Relaxed point defects in Y12Pd5In (Immm)

Each is one defect in a periodic cell, named by the atoms that it adds and removes. Nearby atoms may have rearranged, and its site needn't be the most stable one. Unless it was free, the lattice is the bulk crystal's, which may come from another functional.

One Y vacancy (In3Pd15Y35), relaxed in r2SCAN:
53
Lattice="0 9.7899 0 0 0 -10.2448 -14.2639 -24.4746 15.3673" pbc="T T T"
Pd 0 3.206 -10.18
Pd 0 6.174 -10.18
Y 0 7.948 -8.104
Y -2.715 0.098 -6.886
Pd 0 5.186 -6.514
Y -1.944 -3.025 -5.098
Pd -4.689 -1.372 -5.131
Pd -4.729 1.506 -5.12
Y -1.996 3.177 -5.14
In 0 9.694 -5.038
Pd 0 4.875 -3.813
Y -2.842 0.015 -3.322
Y -4.752 -3.049 -2.892
Y -4.734 -6.771 -2.778
Y 0 1.84 -2.371
Y 0 7.914 -2.127
Y -7.619 -4.907 -1.754
Y -1.846 4.826 -1.762
Pd -4.748 -0.004 -1.326
Pd 0 0.076 -0.088
Y -6.75 -11.58 0.031
Pd -9.417 -9.867 0.027
Y -6.72 -8.039 0.018
In -4.751 -4.887 0.016
Y -2.841 -1.87 0.01
Y -2.656 1.685 0.051
Pd -4.708 -0.038 1.424
Y -7.626 -4.895 1.795
Y -1.875 4.76 1.768
Y -9.512 -7.944 2.231
Y -9.53 -11.666 2.344
Y -4.789 -6.757 2.826
Y -4.719 -3.034 2.922
Y -12.418 -19.649 3.36
Y -6.645 -9.802 3.368
Pd -9.516 -14.689 3.796
Y -11.423 -16.555 5.132
Y -7.544 -12.934 5.14
In -9.513 -9.782 5.139
Pd -4.847 -4.972 5.149
Y -11.608 -13 5.173
Y -7.514 -6.686 5.153
Pd -9.556 -14.723 6.547
Y -12.389 -19.715 6.89
Y -6.638 -9.79 6.918
Y -9.475 -11.652 7.948
Y -9.544 -7.929 8.045
Y -11.549 -14.587 8.481
Pd -9.575 -16.057 10.237
Pd -9.535 -13.179 10.248
Y -12.268 -11.508 10.228
Y -12.32 -17.71 10.269
Y -11.422 -14.67 12.045

One Pd vacancy (In3Pd14Y36, net moment 1.4 μB), relaxed in r2SCAN:
53
Lattice="0 9.7899 0 0 0 -10.2448 -14.2639 -24.4746 15.3673" pbc="T T T"
Y -2.855 0 -6.892
Pd 0.001 4.895 -6.496
Y -1.98 -3.117 -5.124
Pd -4.745 -1.463 -5.123
Pd -4.745 1.463 -5.123
Y -1.98 3.117 -5.124
Pd -0.001 4.895 -3.755
Y -2.855 0 -3.358
Y -4.776 -6.745 -2.841
Y -4.776 -3.045 -2.841
Y -7.68 -4.895 -1.828
Y -1.9 4.895 -1.77
Pd -4.755 0 -1.373
Y -6.74 -8 0.007
In -4.799 -4.895 -0.007
Y -6.74 -1.79 0.007
Y -2.774 -1.777 -0.002
Y -2.774 1.777 -0.002
Pd -0.01 3.432 -0.001
Pd -0.01 6.357 -0.001
Pd -9.509 -9.79 0.081
Pd -4.754 0 1.367
Y -7.679 -4.895 1.843
Y -1.9 4.895 1.765
Y -9.509 -11.644 2.304
Y -9.509 -7.935 2.304
Y -4.772 -6.748 2.844
Y -4.772 -3.042 2.844
Y -12.374 -19.58 3.347
Y -6.644 -9.79 3.347
Pd -9.509 -14.685 4.015
Y -11.502 -16.472 5.129
Pd -14.068 -14.685 5.123
Y -11.502 -12.897 5.129
Y -7.516 -12.897 5.129
In -9.509 -9.79 5.14
Y -7.516 -6.683 5.129
Pd -4.951 -4.895 5.123
Y -12.377 -19.58 6.889
Y -6.642 -9.79 6.889
Y -14.243 -22.625 7.404
Y -14.243 -16.535 7.404
Y -9.509 -11.565 8.028
Y -9.509 -8.015 8.028
Y -11.339 -14.685 8.417
Pd -9.509 -16.126 10.224
In -14.219 -14.685 10.238
Pd -9.509 -13.243 10.224
Y -12.279 -17.79 10.252
Y -12.279 -11.58 10.252
Y -11.339 -14.685 12.088
Y -14.246 -22.622 13.089
Y -14.246 -16.537 13.089

One In vacancy (In2Pd15Y36, net moment 0.8 μB), relaxed in r2SCAN:
53
Lattice="0 9.7899 0 0 0 -10.2448 -14.2639 -24.4746 15.3673" pbc="T T T"
Y -0.014 1.861 -7.97
Y -0.014 7.929 -7.97
Y -2.876 0 -6.888
Pd 0 4.895 -6.496
Y -1.977 -3.12 -5.122
In -0.02 0 -5.122
Y -1.977 3.12 -5.122
Pd 0 4.895 -3.749
Y -2.876 0 -3.356
Y -4.741 -6.756 -2.847
Y -4.741 -3.034 -2.847
Y -0.014 1.861 -2.275
Y -0.014 7.929 -2.275
Y -7.587 -4.895 -1.774
Y -1.879 4.895 -1.766
Pd -4.755 0 -1.374
Y -6.711 -8.008 0
In -4.734 -4.895 0
Y -6.711 -1.782 0
Y -2.777 -1.775 0
Y -2.777 1.775 0
Pd -4.755 0 1.374
Y -7.587 -4.895 1.774
Y -1.879 4.895 1.766
Y -9.509 -11.688 2.209
Y -9.509 -7.891 2.209
Y -4.741 -6.756 2.847
Y -4.741 -3.034 2.847
Y -12.361 -19.58 3.313
Y -6.657 -9.79 3.313
Pd -9.509 -14.685 3.744
Pd -14.194 -21.026 5.122
Pd -14.194 -18.133 5.122
Y -11.542 -16.397 5.122
Pd -14.216 -14.685 5.122
Y -11.542 -12.973 5.122
Y -7.477 -6.607 5.122
Pd -4.802 -4.895 5.122
Y -7.477 -3.183 5.122
Pd -4.825 -1.446 5.122
Pd -4.825 1.446 5.122
Pd -9.509 -14.685 6.501
Y -12.361 -19.58 6.932
Y -6.657 -9.79 6.932
Y -9.509 -11.688 8.036
Y -9.509 -7.891 8.036
Y -11.432 -14.685 8.471
Y -12.307 -17.798 10.245
Pd -9.509 -16.105 10.245
Pd -9.509 -13.264 10.245
Y -12.307 -11.571 10.245
Pd -9.509 -9.79 10.245
Y -11.432 -14.685 12.019
